Relaxed structures: Fm-3m AcH2(110) on I-42d ZnGeAs2(101)

3 cells of AcH2(110) on 2 of ZnGeAs2(101), with [001] along [010]; the film is strained by +0.0% and −4.2% in the plane and +1.5% along its normal. The learned potential PET-MAD placed the film on the substrate, for up to three pairs of terminations. DFT then relaxed up to 6 Å on each side of the interface, with the rest of the substrate held and the rest of the film rigid, and the same atoms of each slab alone.

The interface (18 Ac, 40 As, 20 Ge, 36 H and 20 Zn atoms), relaxed in r2SCAN+rVV10:
134
Lattice="5.655 0 0 0 12.5163 0 0 0 50.4" pbc="T T F"
As 1.782 1.781 6.843
Zn 0.07 0.329 7.361
Zn 0.447 3.404 8.073
As 1.59 5.558 8.209
As 4.089 11.472 8.297
Ge 2.817 0.983 8.898
As 1.464 9.242 9.31
Ge 0.309 7.188 9.406
As 4.263 2.873 9.568
Ge 2.864 4.763 10.149
Ge 5.639 11.012 10.163
As 1.414 0.39 10.829
As 4.168 6.7 10.879
Zn 2.746 8.642 11.378
Zn 0.025 2.287 11.457
As 1.433 4.185 12.067
As 4.24 10.441 12.081
Zn 0 6.064 12.704
Zn 2.828 12.322 12.704
As 4.241 1.691 13.338
As 1.414 7.95 13.338
Ge 2.828 3.574 13.965
Ge 0 9.832 13.965
As 4.238 5.458 14.596
As 1.41 11.716 14.596
Ge 0 1.083 15.227
Ge 2.828 7.342 15.227
As 1.414 2.966 15.854
As 4.241 9.224 15.854
Zn 0 4.851 16.488
Zn 2.828 11.109 16.488
As 4.245 0.477 17.119
As 1.417 6.735 17.119
Zn 2.828 2.361 17.749
Zn 0 8.619 17.749
As 4.241 4.247 18.383
As 1.414 10.505 18.383
Ge 2.828 6.129 19.01
Ge 0 12.387 19.01
As 1.41 1.754 19.641
As 4.238 8.013 19.641
Ge 0 3.638 20.272
Ge 2.828 9.897 20.272
As 1.414 5.521 20.899
As 4.241 11.779 20.899
Zn 2.828 1.148 21.533
Zn 0 7.406 21.533
As 4.245 3.032 22.163
As 1.417 9.29 22.163
Zn 2.828 4.916 22.794
Zn 0 11.174 22.794
As 1.414 0.543 23.428
As 4.241 6.801 23.428
Ge 0 2.426 24.055
Ge 2.828 8.684 24.055
As 1.41 4.309 24.686
As 4.238 10.568 24.686
Ge 0 6.194 25.317
Ge 2.828 12.452 25.317
As 4.241 1.818 25.944
As 1.414 8.076 25.944
Zn 0.052 10.002 26.521
Zn 2.835 3.71 26.572
As 4.252 5.601 27.233
As 1.395 11.915 27.187
Zn 5.61 1.264 27.925
Zn 2.771 7.423 27.883
As 4.16 9.384 28.278
As 1.45 3.121 28.478
Ge 2.868 11.335 29.014
Ge 5.644 4.953 29.134
As 4.229 0.64 29.918
As 1.416 6.856 29.887
Ge 5.628 8.878 30.098
Ge 2.571 2.41 30.532
As 1.266 10.795 30.731
As 4.307 4.254 31.091
Zn 3.419 6.5 31.502
As 4.288 8.72 32.088
Zn 4.319 11.544 32.086
Ac 1.343 4.318 32.928
Ac 1.436 0.322 33.097
H 2.73 6.365 33.149
Ac 1.482 8.661 33.148
H 0.076 2.328 33.421
H 2.613 2.401 33.588
H 0.384 6.446 33.589
H 2.573 10.762 33.669
H 0.424 10.742 33.76
H 0.042 4.425 35.175
H 2.792 4.49 35.159
Ac 4.29 6.55 35.222
Ac 4.284 10.724 35.237
H 0.079 0.308 35.269
H 2.787 0.282 35.274
Ac 4.244 2.356 35.321
H 0.076 8.618 35.327
H 2.83 8.605 35.318
H 2.865 6.549 37.336
H 5.646 6.555 37.325
Ac 1.433 0.299 37.449
H 0.033 2.384 37.397
H 2.823 2.389 37.406
Ac 1.431 4.471 37.4
H 0.04 10.714 37.389
H 2.835 10.716 37.376
Ac 1.438 8.612 37.458
H 0.013 0.293 39.506
H 2.847 0.294 39.508
Ac 4.261 2.379 39.492
H 0.013 4.465 39.506
H 2.847 4.466 39.508
Ac 4.261 6.551 39.492
H 0.013 8.637 39.506
H 2.847 8.638 39.508
Ac 4.261 10.723 39.492
Ac 1.434 0.292 41.585
H 2.87 2.377 41.636
H 5.647 2.378 41.636
Ac 1.434 4.464 41.585
H 2.87 6.549 41.636
H 5.647 6.551 41.636
Ac 1.434 8.636 41.585
H 2.87 10.722 41.636
H 5.647 10.723 41.636
H 2.942 0.289 43.586
H 5.575 0.291 43.575
Ac 4.263 2.377 43.615
H 2.942 4.461 43.586
H 5.575 4.463 43.575
Ac 4.263 6.549 43.615
H 2.942 8.633 43.586
H 5.575 8.635 43.575
Ac 4.263 10.721 43.615

The strained slab of Fm-3m AcH2(110) alone (18 Ac and 36 H atoms), relaxed in r2SCAN+rVV10:
54
Lattice="5.655 0 0 0 12.5163 0 0 0 24" pbc="T T F"
Ac 1.429 0.374 6.85
H 0.091 2.46 6.771
H 2.767 2.46 6.773
Ac 1.429 4.546 6.849
H 0.091 6.632 6.771
H 2.767 6.632 6.773
Ac 1.429 8.718 6.85
H 0.091 10.804 6.771
H 2.766 10.804 6.774
H 0.035 0.374 8.797
H 2.824 0.374 8.797
Ac 4.257 2.46 8.808
H 0.035 4.546 8.797
H 2.824 4.546 8.797
Ac 4.257 6.632 8.808
H 0.035 8.718 8.797
H 2.824 8.718 8.797
Ac 4.257 10.804 8.808
Ac 1.429 0.374 10.945
H 0.003 2.46 10.933
H 2.856 2.46 10.933
Ac 1.429 4.546 10.944
H 0.003 6.633 10.933
H 2.856 6.633 10.933
Ac 1.429 8.719 10.945
H 0.003 10.805 10.933
H 2.856 10.805 10.933
H 0.009 0.374 13.04
H 2.843 0.375 13.042
Ac 4.257 2.46 13.026
H 0.009 4.546 13.04
H 2.843 4.548 13.042
Ac 4.257 6.633 13.026
H 0.009 8.718 13.04
H 2.843 8.72 13.042
Ac 4.257 10.805 13.026
Ac 1.431 0.373 15.119
Ac 1.431 4.545 15.119
Ac 1.431 8.717 15.119
H 2.867 2.459 15.17
H 5.643 2.46 15.17
H 2.867 6.631 15.17
H 5.643 6.632 15.17
H 2.867 10.803 15.17
H 5.643 10.804 15.17
H 2.939 0.37 17.119
H 5.571 0.372 17.108
Ac 4.259 2.458 17.149
H 2.939 4.542 17.119
H 5.571 4.544 17.108
Ac 4.259 6.63 17.149
H 2.939 8.714 17.119
H 5.571 8.716 17.108
Ac 4.259 10.802 17.149
